Relaxed crystal structures

YRh3 (R-3m), relaxed in r2SCAN:
{"group": "R-3m", "cell": {"a": 5.225, "c": 26.075}, "sites": [["Y", "3a", 0, 0, 0], ["Y", "6c", 0, 0, 0.1387], ["Rh", "3b", 0, 0, 0.5], ["Rh", "6c", 0, 0, 0.3328], ["Rh", "18h", 0.1668, 0.8332, 0.2511]]}

SrRh (Pm-3m), relaxed in r2SCAN:
{"group": "Pm-3m", "cell": {"a": 3.581}, "sites": [["Sr", "1a", 0, 0, 0], ["Rh", "1b", 0.5, 0.5, 0.5]]}

Sr3Rh4 (Immm), relaxed in PBEsol:
{"group": "Immm", "cell": {"a": 4.601, "b": 17.399, "c": 4.338}, "sites": [["Sr", "2c", 0.5, 0.5, 0], ["Sr", "4g", 0, 0.1856, 0], ["Rh", "4g", 0, 0.3704, 0], ["Rh", "4h", 0, 0.4291, 0.5]]}

SrYRh2 (Pmmn), relaxed in PBEsol:
{"group": "Pmmn", "origin": 2, "cell": {"a": 4.19, "b": 4.302, "c": 10.558}, "sites": [["Y", "2a", 0.25, 0.25, 0.0993], ["Rh", "2a", 0.25, 0.25, 0.8377], ["Rh", "2b", 0.25, 0.75, 0.7187], ["Sr", "2b", 0.25, 0.75, 0.3831]]}

Sr2Rh3 (R-3m), relaxed in r2SCAN:
{"group": "R-3m", "cell": {"a": 5.218, "c": 14.667}, "sites": [["Sr", "6c", 0, 0, 0.1189], ["Rh", "9e", 0.5, 0, 0]]}

Sr2Rh3 (Cmce), relaxed in r2SCAN:
{"group": "Cmce", "cell": {"a": 5.324, "b": 10.566, "c": 7.995}, "sites": [["Sr", "8f", 0, 0.1563, 0.4031], ["Rh", "4a", 0, 0, 0], ["Rh", "8e", 0.25, 0.414, 0.25]]}
